Relaxed structures: Fm-3m Li2Se(110) on R-3 Ba2BiSbO6(11-20)

2 cells of Li2Se(110) on 1 of Ba2BiSbO6(11-20), with [001] along [1-10-1]; the film is strained by +1.9% and +0.6% in the plane and −0.4% along its normal. The learned potential PET-MAD placed the film on the substrate, for up to three pairs of terminations. DFT then relaxed up to 6 Å on each side of the interface, with the rest of the substrate held and the rest of the film rigid, and the same atoms of each slab alone.

The interface (12 Ba, 6 Bi, 36 Li, 36 O, 6 Sb and 18 Se atoms), relaxed in r2SCAN+rVV10:
114
Lattice="6.0145 0 0 -0.1034 8.5416 0 0 0 50.4" pbc="T T F"
O 0.68 4.296 7.092
O 4.237 8.514 7.131
Bi 2.514 4.289 7.967
Ba 5.656 2.16 8.064
Ba 5.61 6.386 8.14
O 2.742 2.007 8.273
Sb 2.897 0.021 8.36
O 2.642 6.573 8.424
O 1.027 0.048 8.94
O 4.695 4.133 9.67
O 1.593 4.222 9.948
O 3.909 0.083 10.027
O -0.076 6.296 10.951
Sb 5.953 4.305 11.148
Bi 5.972 0.004 11.194
Ba 2.975 2.303 11.18
Ba 2.892 6.33 11.203
O 0.01 2.326 11.411
O 4.415 4.459 12.427
O 1.205 4.488 12.714
O 1.647 8.325 12.672
O 4.451 8.354 12.96
O 3.004 1.977 13.922
Sb 3.007 0 14.21
Ba 5.979 2.129 14.21
Bi 2.956 4.271 14.21
Ba -0.068 6.413 14.21
O 2.907 6.564 14.497
O 1.46 0.188 15.46
O 4.264 0.217 15.747
O 4.706 4.054 15.705
O 1.496 4.083 15.993
O -0.055 6.248 16.955
Bi 0 0 17.243
Ba 2.991 2.142 17.243
Sb -0.052 4.271 17.243
Ba 2.92 6.4 17.243
O 5.966 2.294 17.53
O 4.415 4.459 18.493
O 1.647 8.325 18.738
O 1.205 4.488 18.78
O 4.451 8.354 19.026
O 2.958 1.941 20.034
Ba -0.019 1.968 20.246
Ba -0.04 6.483 20.219
Bi 3.02 4.278 20.257
Sb 2.918 8.503 20.301
O 2.935 6.504 20.456
O 5.06 4.192 21.437
O 1.368 0.032 21.49
O 4.272 0.116 21.789
O 2.058 4.258 22.59
O 0.226 6.243 22.932
O 0.286 2.268 23.034
Sb 0.169 4.255 23.028
Ba 3.321 6.441 23.408
Bi 0.28 8.532 23.401
Ba 3.369 2.119 23.468
O 4.921 4.28 24.423
O 2.06 8.523 24.399
Li 5.087 4.277 26.274
Li 2.144 8.52 26.286
Se 3.676 2.117 26.72
Se 3.624 6.412 26.7
Li 4.887 0.001 27.065
Li 2.475 4.257 27.057
Li 2.163 2.05 28.747
Li 5.206 2.202 28.742
Se 0.658 4.267 28.688
Li 5.153 6.321 28.731
Li 2.112 6.482 28.736
Se 0.59 8.531 28.692
Se 3.689 2.129 30.834
Li 2.169 4.26 30.81
Li 5.167 4.27 30.836
Se 3.637 6.399 30.831
Li 2.11 8.528 30.837
Li 5.106 8.537 30.812
Li 2.186 2.128 32.924
Li 5.194 2.128 32.924
Se 0.657 4.263 32.924
Li 2.135 6.399 32.924
Li 5.142 6.399 32.924
Se 0.605 8.534 32.924
Se 3.69 2.128 35.02
Li 2.16 4.263 35.02
Li 5.168 4.263 35.02
Se 3.638 6.399 35.02
Li 2.109 8.534 35.02
Li 5.116 8.534 35.02
Li 2.186 2.128 37.117
Li 5.194 2.128 37.117
Se 0.657 4.263 37.117
Li 2.135 6.399 37.117
Li 5.142 6.399 37.117
Se 0.605 8.534 37.117
Se 3.688 2.128 39.185
Li 2.168 4.259 39.2
Li 5.157 4.268 39.2
Se 3.636 6.398 39.185
Li 2.117 8.53 39.2
Li 5.105 8.539 39.2
Li 2.192 2.128 41.285
Li 5.17 2.127 41.288
Se 0.653 4.263 41.326
Li 2.14 6.399 41.285
Li 5.119 6.398 41.288
Se 0.601 8.534 41.326
Li 5.033 0.003 43.241
Li 2.331 4.255 43.243
Li 4.981 4.273 43.241
Li 2.28 8.526 43.243
Se 3.683 2.127 43.35
Se 3.631 6.398 43.35

The strained slab of Fm-3m Li2Se(110) alone (36 Li and 18 Se atoms), relaxed in r2SCAN+rVV10:
54
Lattice="6.0145 0 0 -0.1034 8.5416 0 0 0 30.24" pbc="T T F"
Se 3.72 2.125 6.79
Se 3.668 6.396 6.79
Li 5.069 0.001 6.9
Li 2.368 4.254 6.896
Li 5.018 4.272 6.9
Li 2.316 8.525 6.896
Se 0.69 4.261 8.815
Se 0.638 8.532 8.815
Li 2.232 2.127 8.856
Li 5.211 2.126 8.853
Li 2.181 6.397 8.856
Li 5.159 6.396 8.853
Li 2.204 4.259 10.94
Li 5.193 4.265 10.941
Li 2.152 8.53 10.94
Li 5.141 8.536 10.941
Se 3.725 2.126 10.956
Se 3.674 6.397 10.956
Li 2.223 2.126 13.024
Li 5.23 2.126 13.024
Se 0.694 4.262 13.024
Li 2.171 6.397 13.024
Li 5.178 6.397 13.024
Se 0.642 8.533 13.024
Se 3.727 2.126 15.12
Li 2.197 4.262 15.12
Li 5.204 4.262 15.12
Se 3.675 6.397 15.12
Li 2.145 8.533 15.12
Li 5.153 8.533 15.12
Li 2.223 2.126 17.216
Li 5.23 2.126 17.216
Se 0.694 4.262 17.216
Li 2.171 6.397 17.216
Li 5.178 6.397 17.216
Se 0.642 8.533 17.216
Se 3.725 2.126 19.284
Li 2.205 4.258 19.299
Li 5.194 4.266 19.299
Se 3.673 6.397 19.284
Li 2.153 8.528 19.299
Li 5.142 8.537 19.299
Li 2.229 2.126 21.384
Li 5.207 2.126 21.388
Se 0.689 4.261 21.425
Li 2.177 6.397 21.384
Li 5.155 6.396 21.388
Se 0.637 8.532 21.425
Li 5.069 0.001 23.34
Li 2.368 4.254 23.343
Li 5.018 4.271 23.34
Li 2.316 8.524 23.343
Se 3.72 2.125 23.45
Se 3.668 6.396 23.45

The interface (12 Ba, 6 Bi, 36 Li, 36 O, 6 Sb and 18 Se atoms), relaxed in r2SCAN+rVV10:
114
Lattice="6.0145 0 0 -0.1034 8.5416 0 0 0 50.4" pbc="T T F"
O 5.295 4.296 7.034
O 1.667 0.005 7.103
Bi 3.452 4.273 7.886
Ba 0.333 2.189 8.099
Ba 0.265 6.415 8.14
O 3.272 2.019 8.249
Sb 3.131 0.03 8.312
O 3.193 6.58 8.354
O 4.989 0.059 8.928
O 1.356 4.189 9.837
O 4.432 4.21 9.801
O 2.1 0.081 9.966
O -0.06 6.307 10.97
Ba 2.936 6.304 11.149
Bi 0.088 0.001 11.21
Ba 2.999 2.316 11.163
Sb 5.949 4.313 11.168
O 5.941 2.329 11.401
O 4.415 4.459 12.445
O 1.205 4.488 12.733
O 1.647 8.325 12.69
O 4.451 8.354 12.978
O 3.004 1.977 13.94
Sb 3.007 0 14.228
Ba 5.979 2.129 14.228
Bi 2.956 4.271 14.228
Ba -0.068 6.413 14.228
O 2.907 6.564 14.516
O 1.46 0.188 15.478
O 4.706 4.054 15.723
O 4.264 0.217 15.766
O 1.496 4.083 16.011
O -0.055 6.248 16.973
Bi 0 0 17.261
Ba 2.991 2.142 17.261
Sb -0.052 4.271 17.261
Ba 2.92 6.4 17.261
O 5.966 2.294 17.549
O 4.415 4.459 18.511
O 1.205 4.488 18.799
O 1.647 8.325 18.756
O 4.451 8.354 19.044
O 3.015 1.938 20.078
Ba 5.974 1.946 20.305
Bi 2.836 4.284 20.282
Ba 5.927 6.507 20.304
Sb 2.913 8.496 20.315
O 2.897 6.495 20.477
O 0.857 4.199 21.538
O 1.589 0.064 21.645
O 4.512 0.039 21.685
O 3.839 4.246 22.69
O 5.661 6.241 23.013
O 5.643 2.258 23.083
Sb 5.728 4.248 23.113
Ba 2.58 2.082 23.491
Ba 2.52 6.418 23.459
Bi 5.495 8.541 23.504
O 0.98 4.264 24.502
O 3.723 8.516 24.503
Li 0.81 4.245 26.35
Li 3.645 8.519 26.382
Se 2.269 2.099 26.756
Se 2.22 6.393 26.772
Li 3.426 4.257 27.102
Li 1.007 8.505 27.121
Se 5.237 4.243 28.744
Se 5.202 8.52 28.75
Li 3.784 2.031 28.793
Li 0.741 2.188 28.789
Li 0.694 6.306 28.797
Li 3.73 6.457 28.802
Se 2.259 2.111 30.887
Li 0.729 4.24 30.893
Li 3.728 4.25 30.867
Se 2.208 6.381 30.891
Li 0.687 8.513 30.869
Li 3.683 8.523 30.894
Li 0.755 2.111 32.981
Li 3.762 2.111 32.981
Se 5.24 4.246 32.981
Li 0.703 6.381 32.981
Li 3.71 6.381 32.981
Se 5.188 8.517 32.981
Se 2.258 2.111 35.077
Li 0.729 4.246 35.077
Li 3.736 4.246 35.077
Se 2.207 6.381 35.077
Li 0.677 8.517 35.077
Li 3.684 8.517 35.077
Li 0.755 2.111 37.174
Li 3.762 2.111 37.174
Se 5.24 4.246 37.174
Li 0.703 6.381 37.174
Li 3.71 6.381 37.174
Se 5.188 8.517 37.174
Se 2.257 2.11 39.242
Se 2.205 6.381 39.242
Li 0.737 4.242 39.257
Li 3.726 4.25 39.256
Li 0.685 8.513 39.257
Li 3.674 8.521 39.256
Li 0.761 2.111 41.342
Li 3.739 2.11 41.345
Li 0.709 6.381 41.342
Li 3.687 6.381 41.345
Se 5.236 4.245 41.383
Se 5.184 8.516 41.383
Li 0.9 4.238 43.3
Li 3.55 4.256 43.298
Li 0.848 8.509 43.3
Li 3.498 8.527 43.298
Se 2.251 2.11 43.407
Se 2.2 6.38 43.407
